Relaxed structures from a DFT study of these cases:
- a 2-atom Zn cluster on bare AlN(10-10)
- a single Zn adatom on bare AlN(10-10)
- a 3-atom Zn cluster on bare AlN(10-10)
- a 4-atom Zn cluster on bare AlN(10-10)
- a 5-atom Zn cluster on bare AlN(10-10)
- a 6-atom Zn cluster on bare AlN(10-10)

They can include metastable forms and reference structures, such as a clean host or a free molecule. Learned potentials proposed many of the starting structures, and made any amorphous part.

A slab (Al48N48Zn), relaxed in r2SCAN+rVV10 with the first 48 atoms held:
97
Lattice="10.556 0 0 -4.6852 8.7729 0 0 0 27.4" pbc="T T F"
N 8.3 0.931 2
N 0.482 2.393 2
N 3.22 3.856 2
N 5.958 5.318 2
N -1.861 6.78 2
N 0.877 8.242 2
Al 1.306 0.851 2.201
Al 4.044 2.313 2.201
Al 6.782 3.775 2.201
Al -1.037 5.237 2.201
Al 1.701 6.699 2.201
Al 4.439 8.161 2.201
Al 6.656 0.716 2.763
N 3.024 0.928 2.84
Al -1.162 2.178 2.763
N 5.762 2.39 2.84
Al 1.576 3.64 2.763
N -2.057 3.853 2.84
Al 4.313 5.102 2.763
N 0.681 5.315 2.84
Al -3.505 6.564 2.763
N 3.419 6.777 2.84
Al -0.767 8.026 2.763
N -4.399 8.239 2.84
N 6.92 0.221 4.64
N -0.898 1.683 4.64
N 1.84 3.146 4.64
N 4.577 4.608 4.64
N -3.241 6.07 4.64
N -0.503 7.532 4.64
Al -0.01 0.019 4.68
Al 2.728 1.482 4.68
Al 5.466 2.944 4.68
Al -2.352 4.406 4.68
Al 0.386 5.868 4.68
Al 3.124 7.33 4.68
Al 5.277 0.003 5.512
N 1.644 0.218 5.535
Al 8.015 1.465 5.512
N 4.381 1.681 5.535
Al 0.197 2.927 5.512
N 7.119 3.143 5.535
Al 2.935 4.389 5.512
N -0.699 4.605 5.535
Al 5.672 5.852 5.512
N 2.039 6.067 5.535
Al -2.146 7.314 5.512
N 4.776 7.529 5.535
Al 1.369 0.732 7.345
N 8.284 0.946 7.323
Al 4.11 2.195 7.347
N 0.473 2.411 7.321
Al 6.844 3.664 7.346
N 3.216 3.877 7.323
Al -0.978 5.128 7.337
N 5.956 5.344 7.328
Al 1.759 6.586 7.346
N -1.871 6.798 7.317
Al 4.5 8.041 7.347
N 0.856 8.257 7.328
Al 6.63 0.744 8.181
N 3.01 0.958 8.212
Al 9.376 2.203 8.169
N 5.755 2.417 8.22
Al 1.565 3.669 8.169
N -2.057 3.877 8.222
Al 4.304 5.139 8.181
N 0.662 5.329 8.222
Al -3.509 6.613 8.202
N 3.4 6.797 8.221
Al -0.805 8.057 8.202
N 6.14 8.267 8.212
N 6.924 0.191 10.025
N 9.66 1.655 10.007
N 1.862 3.128 10.007
N 4.6 4.587 10.025
N -3.21 6.062 10.021
N -0.514 7.502 10.021
Al 2.75 1.436 10.086
Al 5.486 2.907 10.1
Al 8.203 4.373 10.062
Al 0.413 5.85 10.062
Al 3.143 7.293 10.1
Al -4.668 8.749 10.086
Al 5.201 0.103 10.666
Al 7.948 1.572 10.655
Al 0.166 2.984 10.651
Al 2.883 4.505 10.655
Al 5.632 5.971 10.666
N 1.635 0.235 10.853
N 4.393 1.659 10.854
N 7.14 3.127 10.865
N -0.67 4.551 10.911
N 2.04 6.041 10.865
Al -2.207 7.429 10.903
N 4.787 7.508 10.854
Zn -1.291 5.711 12.512

A slab (Al48N48Zn), relaxed in PBEsol with the first 48 atoms held:
97
Lattice="10.556 0 0 -4.6852 8.7729 0 0 0 27.4" pbc="T T F"
N 8.3 0.931 2
N 0.482 2.393 2
N 3.22 3.856 2
N 5.958 5.318 2
N -1.861 6.78 2
N 0.877 8.242 2
Al 1.306 0.851 2.201
Al 4.044 2.313 2.201
Al 6.782 3.775 2.201
Al -1.037 5.237 2.201
Al 1.701 6.699 2.201
Al 4.439 8.161 2.201
Al 6.656 0.716 2.763
N 3.024 0.928 2.84
Al -1.162 2.178 2.763
N 5.762 2.39 2.84
Al 1.576 3.64 2.763
N -2.057 3.853 2.84
Al 4.313 5.102 2.763
N 0.681 5.315 2.84
Al -3.505 6.564 2.763
N 3.419 6.777 2.84
Al -0.767 8.026 2.763
N -4.399 8.239 2.84
N 6.92 0.221 4.64
N -0.898 1.683 4.64
N 1.84 3.146 4.64
N 4.577 4.608 4.64
N -3.241 6.07 4.64
N -0.503 7.532 4.64
Al -0.01 0.019 4.68
Al 2.728 1.482 4.68
Al 5.466 2.944 4.68
Al -2.352 4.406 4.68
Al 0.386 5.868 4.68
Al 3.124 7.33 4.68
Al 5.277 0.003 5.512
N 1.644 0.218 5.535
Al 8.015 1.465 5.512
N 4.381 1.681 5.535
Al 0.197 2.927 5.512
N 7.119 3.143 5.535
Al 2.935 4.389 5.512
N -0.699 4.605 5.535
Al 5.672 5.852 5.512
N 2.039 6.067 5.535
Al -2.146 7.314 5.512
N 4.776 7.529 5.535
N 8.283 0.946 7.327
N 0.472 2.412 7.326
N 3.217 3.878 7.328
Al -0.978 5.127 7.343
N 5.957 5.345 7.332
N -1.871 6.799 7.321
N 0.855 8.258 7.332
Al 1.37 0.731 7.351
Al 4.112 2.195 7.352
Al 6.845 3.663 7.352
Al 1.759 6.584 7.352
Al 4.499 8.039 7.352
Al 6.629 0.743 8.192
N 3.01 0.96 8.224
Al 9.376 2.201 8.18
N 5.754 2.42 8.236
Al 1.566 3.668 8.18
N -2.058 3.878 8.238
Al 4.305 5.139 8.193
N 0.66 5.33 8.237
Al -3.508 6.611 8.213
N 3.399 6.799 8.236
Al -0.804 8.056 8.213
N 6.139 8.268 8.224
N 6.924 0.191 10.038
N 9.658 1.652 10.018
N 1.865 3.128 10.018
N 4.601 4.588 10.038
N -3.206 6.068 10.035
N -0.52 7.502 10.035
Al 2.751 1.433 10.099
Al 5.487 2.906 10.116
Al 8.204 4.374 10.08
Al 0.412 5.85 10.08
Al 3.143 7.292 10.116
Al -4.667 8.747 10.099
Al 5.198 0.104 10.682
Al 7.945 1.576 10.67
Al 0.168 2.982 10.665
Al 2.882 4.509 10.67
Al 5.633 5.974 10.682
N 1.629 0.245 10.889
N 4.39 1.665 10.887
N 7.137 3.135 10.899
N -0.67 4.551 10.942
N 2.036 6.048 10.9
Al -2.21 7.435 10.927
N 4.785 7.514 10.887
Zn -1.294 5.718 12.532

A slab (Al48N48Zn), relaxed in rev-vdW-DF2 with the first 48 atoms held:
97
Lattice="10.556 0 0 -4.6852 8.7729 0 0 0 27.4" pbc="T T F"
N 8.3 0.931 2
N 0.482 2.393 2
N 3.22 3.856 2
N 5.958 5.318 2
N -1.861 6.78 2
N 0.877 8.242 2
Al 1.306 0.851 2.201
Al 4.044 2.313 2.201
Al 6.782 3.775 2.201
Al -1.037 5.237 2.201
Al 1.701 6.699 2.201
Al 4.439 8.161 2.201
Al 6.656 0.716 2.763
N 3.024 0.928 2.84
Al -1.162 2.178 2.763
N 5.762 2.39 2.84
Al 1.576 3.64 2.763
N -2.057 3.853 2.84
Al 4.313 5.102 2.763
N 0.681 5.315 2.84
Al -3.505 6.564 2.763
N 3.419 6.777 2.84
Al -0.767 8.026 2.763
N -4.399 8.239 2.84
N 6.92 0.221 4.64
N -0.898 1.683 4.64
N 1.84 3.146 4.64
N 4.577 4.608 4.64
N -3.241 6.07 4.64
N -0.503 7.532 4.64
Al -0.01 0.019 4.68
Al 2.728 1.482 4.68
Al 5.466 2.944 4.68
Al -2.352 4.406 4.68
Al 0.386 5.868 4.68
Al 3.124 7.33 4.68
Al 5.277 0.003 5.512
N 1.644 0.218 5.535
Al 8.015 1.465 5.512
N 4.381 1.681 5.535
Al 0.197 2.927 5.512
N 7.119 3.143 5.535
Al 2.935 4.389 5.512
N -0.699 4.605 5.535
Al 5.672 5.852 5.512
N 2.039 6.067 5.535
Al -2.146 7.314 5.512
N 4.776 7.529 5.535
N 8.284 0.948 7.332
N 0.472 2.413 7.331
N 3.215 3.878 7.332
Al -0.978 5.127 7.35
N 5.955 5.345 7.338
N -1.871 6.799 7.328
N 0.856 8.259 7.339
Al 1.37 0.731 7.357
Al 4.11 2.193 7.359
Al 6.844 3.663 7.358
Al 1.76 6.585 7.358
Al 4.501 8.04 7.359
Al 6.632 0.743 8.204
N 3.009 0.958 8.239
Al 9.376 2.203 8.193
N 5.753 2.418 8.246
Al 1.564 3.669 8.193
N -2.06 3.88 8.248
Al 4.304 5.137 8.204
N 0.661 5.333 8.248
Al -3.509 6.609 8.226
N 3.4 6.799 8.246
Al -0.802 8.054 8.226
N -4.416 8.268 8.239
N 9.659 1.652 10.034
N 1.865 3.127 10.034
N 6.926 0.191 10.054
Al 2.751 1.435 10.12
Al 5.487 2.906 10.133
Al 8.209 4.372 10.1
N 4.6 4.586 10.054
Al 0.411 5.845 10.1
N -3.207 6.064 10.056
Al 3.144 7.292 10.134
N -0.517 7.501 10.055
Al -4.669 8.747 10.12
Al 5.204 0.099 10.715
Al 7.95 1.57 10.706
Al 0.172 2.974 10.705
Al 2.883 4.502 10.706
Al 5.633 5.966 10.715
N 1.63 0.244 10.91
N 4.393 1.662 10.908
N 7.137 3.132 10.917
N 2.038 6.046 10.917
Al -2.208 7.431 10.947
N 4.786 7.51 10.908
N -0.668 4.547 10.96
Zn -1.301 5.732 12.62

A slab (Al48N48Zn2), relaxed in r2SCAN+rVV10 with the first 48 atoms held:
98
Lattice="10.556 0 0 -4.6852 8.7729 0 0 0 27.4" pbc="T T F"
N 8.3 0.931 2
N 0.482 2.393 2
N 3.22 3.856 2
N 5.958 5.318 2
N -1.861 6.78 2
N 0.877 8.242 2
Al 1.306 0.851 2.201
Al 4.044 2.313 2.201
Al 6.782 3.775 2.201
Al -1.037 5.237 2.201
Al 1.701 6.699 2.201
Al 4.439 8.161 2.201
Al 6.656 0.716 2.763
N 3.024 0.928 2.84
Al -1.162 2.178 2.763
N 5.762 2.39 2.84
Al 1.576 3.64 2.763
N -2.057 3.853 2.84
Al 4.313 5.102 2.763
N 0.681 5.315 2.84
Al -3.505 6.564 2.763
N 3.419 6.777 2.84
Al -0.767 8.026 2.763
N -4.399 8.239 2.84
N 6.92 0.221 4.64
N -0.898 1.683 4.64
N 1.84 3.146 4.64
N 4.577 4.608 4.64
N -3.241 6.07 4.64
N -0.503 7.532 4.64
Al -0.01 0.019 4.68
Al 2.728 1.482 4.68
Al 5.466 2.944 4.68
Al -2.352 4.406 4.68
Al 0.386 5.868 4.68
Al 3.124 7.33 4.68
Al 5.277 0.003 5.512
N 1.644 0.218 5.535
Al 8.015 1.465 5.512
N 4.381 1.681 5.535
Al 0.197 2.927 5.512
N 7.119 3.143 5.535
Al 2.935 4.389 5.512
N -0.699 4.605 5.535
Al 5.672 5.852 5.512
N 2.039 6.067 5.535
Al -2.146 7.314 5.512
N 4.776 7.529 5.535
Al 1.373 0.731 7.346
N 8.286 0.946 7.321
Al 4.11 2.201 7.346
N 0.478 2.413 7.321
Al 6.839 3.67 7.337
N 3.222 3.883 7.325
Al -0.981 5.131 7.337
N 5.957 5.344 7.323
Al 1.758 6.582 7.345
N -1.882 6.795 7.323
Al 4.501 8.039 7.346
N 0.853 8.255 7.325
Al 6.631 0.737 8.171
N 3.015 0.961 8.214
Al -1.173 2.199 8.162
N 5.764 2.417 8.225
Al 1.572 3.672 8.171
N -2.065 3.868 8.223
Al 4.314 5.152 8.197
N 0.657 5.327 8.224
Al -3.528 6.607 8.225
N 3.397 6.802 8.214
Al -0.809 8.053 8.197
N -4.416 8.27 8.209
N 6.915 0.189 10.011
N -0.887 1.662 9.997
N 1.869 3.131 10.01
Al -2.342 4.387 10.034
N 4.608 4.6 10.015
N -3.233 6.056 10.036
N -0.514 7.502 10.015
Al 2.751 1.438 10.089
Al 5.466 2.912 10.071
Al 0.412 5.85 10.07
Al 3.147 7.287 10.089
Al -4.667 8.74 10.079
Al 7.976 1.519 10.647
Al 0.173 2.99 10.647
Al 5.198 0.1 10.66
Al 2.897 4.509 10.659
N 1.639 0.231 10.849
N 4.768 7.54 10.849
N 4.402 1.663 10.859
N 7.157 3.094 10.908
N -0.68 4.547 10.908
N 2.041 6.041 10.859
Al 5.618 5.965 10.883
Al -2.21 7.422 10.883
Zn 6.606 4.307 12.541
Zn -1.377 5.683 12.541

A slab (Al48N48Zn2), relaxed in r2SCAN+rVV10 with the first 48 atoms held:
98
Lattice="10.556 0 0 -4.6852 8.7729 0 0 0 27.4" pbc="T T F"
N 8.3 0.931 2
N 0.482 2.393 2
N 3.22 3.856 2
N 5.958 5.318 2
N -1.861 6.78 2
N 0.877 8.242 2
Al 1.306 0.851 2.201
Al 4.044 2.313 2.201
Al 6.782 3.775 2.201
Al -1.037 5.237 2.201
Al 1.701 6.699 2.201
Al 4.439 8.161 2.201
Al 6.656 0.716 2.763
N 3.024 0.928 2.84
Al -1.162 2.178 2.763
N 5.762 2.39 2.84
Al 1.576 3.64 2.763
N -2.057 3.853 2.84
Al 4.313 5.102 2.763
N 0.681 5.315 2.84
Al -3.505 6.564 2.763
N 3.419 6.777 2.84
Al -0.767 8.026 2.763
N -4.399 8.239 2.84
N 6.92 0.221 4.64
N -0.898 1.683 4.64
N 1.84 3.146 4.64
N 4.577 4.608 4.64
N -3.241 6.07 4.64
N -0.503 7.532 4.64
Al -0.01 0.019 4.68
Al 2.728 1.482 4.68
Al 5.466 2.944 4.68
Al -2.352 4.406 4.68
Al 0.386 5.868 4.68
Al 3.124 7.33 4.68
Al 5.277 0.003 5.512
N 1.644 0.218 5.535
Al 8.015 1.465 5.512
N 4.381 1.681 5.535
Al 0.197 2.927 5.512
N 7.119 3.143 5.535
Al 2.935 4.389 5.512
N -0.699 4.605 5.535
Al 5.672 5.852 5.512
N 2.039 6.067 5.535
Al -2.146 7.314 5.512
N 4.776 7.529 5.535
Al 1.369 0.728 7.346
N 8.277 0.944 7.325
Al 4.11 2.192 7.346
N 0.468 2.408 7.321
Al 6.847 3.662 7.345
N 3.215 3.875 7.321
Al -0.979 5.132 7.338
N 5.96 5.345 7.324
Al 1.756 6.592 7.338
N -1.862 6.806 7.323
Al 4.496 8.044 7.346
N 0.856 8.257 7.323
Al 6.615 0.743 8.197
N 3.008 0.958 8.21
Al 9.369 2.199 8.172
N 5.753 2.422 8.214
Al 1.564 3.661 8.163
N -2.054 3.879 8.224
Al 4.31 5.134 8.173
N 0.673 5.33 8.223
Al -3.504 6.613 8.198
N 3.396 6.789 8.224
Al -0.789 8.068 8.226
N 6.136 8.264 8.215
N 6.909 0.189 10.015
N 9.653 1.649 10.011
N 1.851 3.124 9.998
N 4.608 4.593 10.012
Al 0.397 5.848 10.037
N -3.207 6.061 10.015
N -0.495 7.518 10.037
Al 2.757 1.43 10.08
Al 5.49 2.9 10.089
Al 8.206 4.371 10.07
Al 3.151 7.308 10.071
Al -4.672 8.748 10.09
Al 0.158 2.979 10.649
Al 2.912 4.45 10.649
Al 7.936 1.558 10.663
Al 5.64 5.969 10.664
N 1.636 0.229 10.847
N 4.378 1.693 10.848
Al 5.213 0.111 10.885
N 7.141 3.123 10.86
N -0.661 4.555 10.911
N 2.059 6.007 10.911
Al -2.199 7.427 10.885
N 4.78 7.5 10.86
Zn -1.231 5.766 12.539
Zn 1.366 7.154 12.54

A slab (Al48N48Zn2), relaxed in r2SCAN+rVV10 with the first 48 atoms held:
98
Lattice="10.556 0 0 -4.6852 8.7729 0 0 0 27.4" pbc="T T F"
N 8.3 0.931 2
N 0.482 2.393 2
N 3.22 3.856 2
N 5.958 5.318 2
N -1.861 6.78 2
N 0.877 8.242 2
Al 1.306 0.851 2.201
Al 4.044 2.313 2.201
Al 6.782 3.775 2.201
Al -1.037 5.237 2.201
Al 1.701 6.699 2.201
Al 4.439 8.161 2.201
Al 6.656 0.716 2.763
N 3.024 0.928 2.84
Al -1.162 2.178 2.763
N 5.762 2.39 2.84
Al 1.576 3.64 2.763
N -2.057 3.853 2.84
Al 4.313 5.102 2.763
N 0.681 5.315 2.84
Al -3.505 6.564 2.763
N 3.419 6.777 2.84
Al -0.767 8.026 2.763
N -4.399 8.239 2.84
N 6.92 0.221 4.64
N -0.898 1.683 4.64
N 1.84 3.146 4.64
N 4.577 4.608 4.64
N -3.241 6.07 4.64
N -0.503 7.532 4.64
Al -0.01 0.019 4.68
Al 2.728 1.482 4.68
Al 5.466 2.944 4.68
Al -2.352 4.406 4.68
Al 0.386 5.868 4.68
Al 3.124 7.33 4.68
Al 5.277 0.003 5.512
N 1.644 0.218 5.535
Al 8.015 1.465 5.512
N 4.381 1.681 5.535
Al 0.197 2.927 5.512
N 7.119 3.143 5.535
Al 2.935 4.389 5.512
N -0.699 4.605 5.535
Al 5.672 5.852 5.512
N 2.039 6.067 5.535
Al -2.146 7.314 5.512
N 4.776 7.529 5.535
Al 1.372 0.733 7.348
N 8.29 0.949 7.321
Al 4.104 2.202 7.345
N 0.478 2.414 7.324
Al 6.839 3.666 7.336
N 3.218 3.882 7.328
Al -0.977 5.125 7.344
N 5.948 5.336 7.316
Al 1.763 6.58 7.348
N -1.881 6.796 7.327
Al 4.502 8.043 7.346
N 0.862 8.258 7.324
Al 6.639 0.741 8.172
N 3.017 0.956 8.222
Al -1.173 2.205 8.171
N 5.759 2.413 8.217
Al 1.566 3.677 8.181
N 8.483 3.867 8.214
Al 4.309 5.152 8.203
N 0.663 5.336 8.222
Al 7.012 6.596 8.201
N 3.402 6.806 8.214
Al -0.793 8.056 8.181
N -4.414 8.27 8.213
N 6.926 0.194 10.011
N -0.877 1.663 10.01
N 1.86 3.125 10.026
Al -2.324 4.395 10.047
N 4.604 4.601 10.018
N 7.307 6.044 10.015
N -0.497 7.504 10.026
Al 2.748 1.446 10.101
Al 5.459 2.916 10.053
Al 0.405 5.833 10.1
Al 3.156 7.286 10.091
Al 5.88 8.741 10.091
Al 5.213 0.112 10.655
Al 7.983 1.527 10.659
Al 0.143 3.04 10.656
Al 2.892 4.51 10.664
Al -2.223 7.415 10.664
N 1.655 0.198 10.855
N 4.404 1.667 10.865
N 7.144 3.098 10.874
N -0.7 4.578 10.861
N 2.049 6.047 10.856
Al 5.621 5.95 10.923
N 4.775 7.534 10.862
Zn 6.59 4.216 12.528
Zn 7.713 2.918 14.404

A slab (Al48N48Zn2), relaxed in PBEsol with the first 48 atoms held:
98
Lattice="10.556 0 0 -4.6852 8.7729 0 0 0 27.4" pbc="T T F"
N 8.3 0.931 2
N 0.482 2.393 2
N 3.22 3.856 2
N 5.958 5.318 2
N -1.861 6.78 2
N 0.877 8.242 2
Al 1.306 0.851 2.201
Al 4.044 2.313 2.201
Al 6.782 3.775 2.201
Al -1.037 5.237 2.201
Al 1.701 6.699 2.201
Al 4.439 8.161 2.201
Al 6.656 0.716 2.763
N 3.024 0.928 2.84
Al -1.162 2.178 2.763
N 5.762 2.39 2.84
Al 1.576 3.64 2.763
N -2.057 3.853 2.84
Al 4.313 5.102 2.763
N 0.681 5.315 2.84
Al -3.505 6.564 2.763
N 3.419 6.777 2.84
Al -0.767 8.026 2.763
N -4.399 8.239 2.84
N 6.92 0.221 4.64
N -0.898 1.683 4.64
N 1.84 3.146 4.64
N 4.577 4.608 4.64
N -3.241 6.07 4.64
N -0.503 7.532 4.64
Al -0.01 0.019 4.68
Al 2.728 1.482 4.68
Al 5.466 2.944 4.68
Al -2.352 4.406 4.68
Al 0.386 5.868 4.68
Al 3.124 7.33 4.68
Al 5.277 0.003 5.512
N 1.644 0.218 5.535
Al 8.015 1.465 5.512
N 4.381 1.681 5.535
Al 0.197 2.927 5.512
N 7.119 3.143 5.535
Al 2.935 4.389 5.512
N -0.699 4.605 5.535
Al 5.672 5.852 5.512
N 2.039 6.067 5.535
Al -2.146 7.314 5.512
N 4.776 7.529 5.535
N 8.284 0.947 7.325
N 0.478 2.415 7.325
Al 6.84 3.669 7.344
N 3.223 3.884 7.329
Al -0.981 5.13 7.344
N 5.956 5.345 7.327
N -1.883 6.796 7.327
N 0.851 8.255 7.329
Al 1.374 0.73 7.351
Al 4.112 2.2 7.353
Al 1.757 6.58 7.353
Al 4.501 8.038 7.351
Al 6.63 0.736 8.184
N 3.015 0.962 8.227
Al -1.173 2.199 8.173
N 5.764 2.42 8.24
Al 1.573 3.673 8.184
N -2.066 3.87 8.237
Al 4.316 5.15 8.21
N 0.656 5.329 8.24
Al -3.526 6.605 8.235
N 3.396 6.803 8.227
Al -0.808 8.051 8.21
N -4.416 8.271 8.22
N 6.912 0.184 10.023
N -0.886 1.661 10.006
N 1.875 3.131 10.023
N 4.614 4.602 10.032
N -3.235 6.058 10.049
N -0.519 7.498 10.031
Al 2.754 1.437 10.103
Al 5.471 2.909 10.094
Al -2.34 4.384 10.055
Al 0.412 5.844 10.094
Al 3.147 7.284 10.103
Al -4.667 8.74 10.091
Al 5.194 0.097 10.679
Al 7.976 1.516 10.662
Al 0.176 2.988 10.662
Al 2.902 4.511 10.678
N 1.631 0.244 10.884
N 4.399 1.666 10.894
N 7.158 3.095 10.943
N -0.68 4.546 10.943
N 2.041 6.045 10.894
Al 5.617 5.973 10.902
Al -2.216 7.427 10.902
N 4.762 7.553 10.884
Zn 6.625 4.353 12.561
Zn -1.426 5.691 12.56

A slab (Al48N48Zn2), relaxed in rev-vdW-DF2 with the first 48 atoms held:
98
Lattice="10.556 0 0 -4.6852 8.7729 0 0 0 27.4" pbc="T T F"
N 8.3 0.931 2
N 0.482 2.393 2
N 3.22 3.856 2
N 5.958 5.318 2
N -1.861 6.78 2
N 0.877 8.242 2
Al 1.306 0.851 2.201
Al 4.044 2.313 2.201
Al 6.782 3.775 2.201
Al -1.037 5.237 2.201
Al 1.701 6.699 2.201
Al 4.439 8.161 2.201
Al 6.656 0.716 2.763
N 3.024 0.928 2.84
Al -1.162 2.178 2.763
N 5.762 2.39 2.84
Al 1.576 3.64 2.763
N -2.057 3.853 2.84
Al 4.313 5.102 2.763
N 0.681 5.315 2.84
Al -3.505 6.564 2.763
N 3.419 6.777 2.84
Al -0.767 8.026 2.763
N -4.399 8.239 2.84
N 6.92 0.221 4.64
N -0.898 1.683 4.64
N 1.84 3.146 4.64
N 4.577 4.608 4.64
N -3.241 6.07 4.64
N -0.503 7.532 4.64
Al -0.01 0.019 4.68
Al 2.728 1.482 4.68
Al 5.466 2.944 4.68
Al -2.352 4.406 4.68
Al 0.386 5.868 4.68
Al 3.124 7.33 4.68
Al 5.277 0.003 5.512
N 1.644 0.218 5.535
Al 8.015 1.465 5.512
N 4.381 1.681 5.535
Al 0.197 2.927 5.512
N 7.119 3.143 5.535
Al 2.935 4.389 5.512
N -0.699 4.605 5.535
Al 5.672 5.852 5.512
N 2.039 6.067 5.535
Al -2.146 7.314 5.512
N 4.776 7.529 5.535
N 8.286 0.948 7.331
N 0.476 2.414 7.33
N 3.221 3.883 7.334
N 5.955 5.345 7.335
N -1.882 6.796 7.335
N 0.853 8.256 7.334
Al 1.373 0.729 7.358
Al 4.11 2.199 7.358
Al 6.841 3.668 7.351
Al -0.981 5.128 7.351
Al 1.759 6.58 7.358
Al 4.502 8.038 7.358
Al 6.632 0.736 8.195
N 3.014 0.961 8.24
Al -1.174 2.2 8.187
N 5.762 2.418 8.249
Al 1.571 3.671 8.195
Al 4.314 5.147 8.221
N 0.658 5.33 8.249
Al -3.525 6.602 8.248
N 3.397 6.803 8.241
Al -0.805 8.052 8.22
N -4.415 8.269 8.236
N -2.067 3.872 8.253
N 6.916 0.186 10.04
N -0.886 1.66 10.027
N 1.872 3.129 10.04
N -0.515 7.498 10.05
Al 2.753 1.438 10.123
Al 5.474 2.907 10.107
Al -2.339 4.381 10.084
N 4.612 4.599 10.05
Al 0.411 5.841 10.106
N -3.233 6.056 10.075
Al 3.146 7.285 10.123
Al -4.667 8.74 10.113
Al 5.201 0.095 10.713
Al 7.977 1.517 10.699
Al 0.175 2.987 10.699
Al 2.9 4.504 10.712
N 1.637 0.235 10.902
N 4.401 1.665 10.912
N 2.04 6.043 10.912
Al 5.619 5.964 10.914
Al -2.209 7.421 10.913
N 4.766 7.544 10.903
N 7.153 3.095 10.958
N -0.678 4.55 10.958
Zn 6.548 4.312 12.678
Zn -1.345 5.736 12.676

A slab (Al48N48Zn2), relaxed in PBEsol with the first 48 atoms held:
98
Lattice="10.556 0 0 -4.6852 8.7729 0 0 0 27.4" pbc="T T F"
N 8.3 0.931 2
N 0.482 2.393 2
N 3.22 3.856 2
N 5.958 5.318 2
N -1.861 6.78 2
N 0.877 8.242 2
Al 1.306 0.851 2.201
Al 4.044 2.313 2.201
Al 6.782 3.775 2.201
Al -1.037 5.237 2.201
Al 1.701 6.699 2.201
Al 4.439 8.161 2.201
Al 6.656 0.716 2.763
N 3.024 0.928 2.84
Al -1.162 2.178 2.763
N 5.762 2.39 2.84
Al 1.576 3.64 2.763
N -2.057 3.853 2.84
Al 4.313 5.102 2.763
N 0.681 5.315 2.84
Al -3.505 6.564 2.763
N 3.419 6.777 2.84
Al -0.767 8.026 2.763
N -4.399 8.239 2.84
N 6.92 0.221 4.64
N -0.898 1.683 4.64
N 1.84 3.146 4.64
N 4.577 4.608 4.64
N -3.241 6.07 4.64
N -0.503 7.532 4.64
Al -0.01 0.019 4.68
Al 2.728 1.482 4.68
Al 5.466 2.944 4.68
Al -2.352 4.406 4.68
Al 0.386 5.868 4.68
Al 3.124 7.33 4.68
Al 5.277 0.003 5.512
N 1.644 0.218 5.535
Al 8.015 1.465 5.512
N 4.381 1.681 5.535
Al 0.197 2.927 5.512
N 7.119 3.143 5.535
Al 2.935 4.389 5.512
N -0.699 4.605 5.535
Al 5.672 5.852 5.512
N 2.039 6.067 5.535
Al -2.146 7.314 5.512
N 4.776 7.529 5.535
N 8.29 0.949 7.325
N 0.479 2.415 7.327
Al 6.84 3.665 7.342
N 3.218 3.883 7.333
N 5.947 5.337 7.32
N -1.882 6.796 7.332
N 0.861 8.257 7.328
Al 1.373 0.732 7.353
Al 4.106 2.201 7.352
Al -0.978 5.123 7.35
Al 1.763 6.578 7.354
Al 4.502 8.042 7.352
Al 6.639 0.74 8.183
N 3.016 0.957 8.236
Al -1.172 2.204 8.181
N 5.758 2.415 8.233
Al 1.567 3.676 8.192
N 8.482 3.868 8.229
Al 4.311 5.15 8.214
N 0.661 5.337 8.237
Al 7.013 6.594 8.212
N 3.401 6.806 8.228
Al -0.793 8.054 8.192
N -4.415 8.271 8.227
N 6.924 0.189 10.022
N -0.873 1.661 10.02
N 1.861 3.124 10.038
N 4.608 4.604 10.034
N 7.302 6.041 10.029
N -0.498 7.502 10.038
Al 2.749 1.443 10.117
Al 5.464 2.914 10.076
Al -2.325 4.39 10.067
Al 0.406 5.83 10.117
Al 3.155 7.282 10.106
Al 5.884 8.739 10.105
Al 5.209 0.115 10.668
Al 7.986 1.521 10.676
Al 0.141 3.045 10.669
Al 2.893 4.511 10.679
Al -2.225 7.414 10.68
N 1.653 0.203 10.892
N 4.399 1.674 10.901
N 7.146 3.094 10.911
N -0.705 4.585 10.9
Al 5.619 5.955 10.945
N 2.046 6.051 10.893
N 4.768 7.545 10.897
Zn 6.593 4.247 12.548
Zn 7.735 3.047 14.454
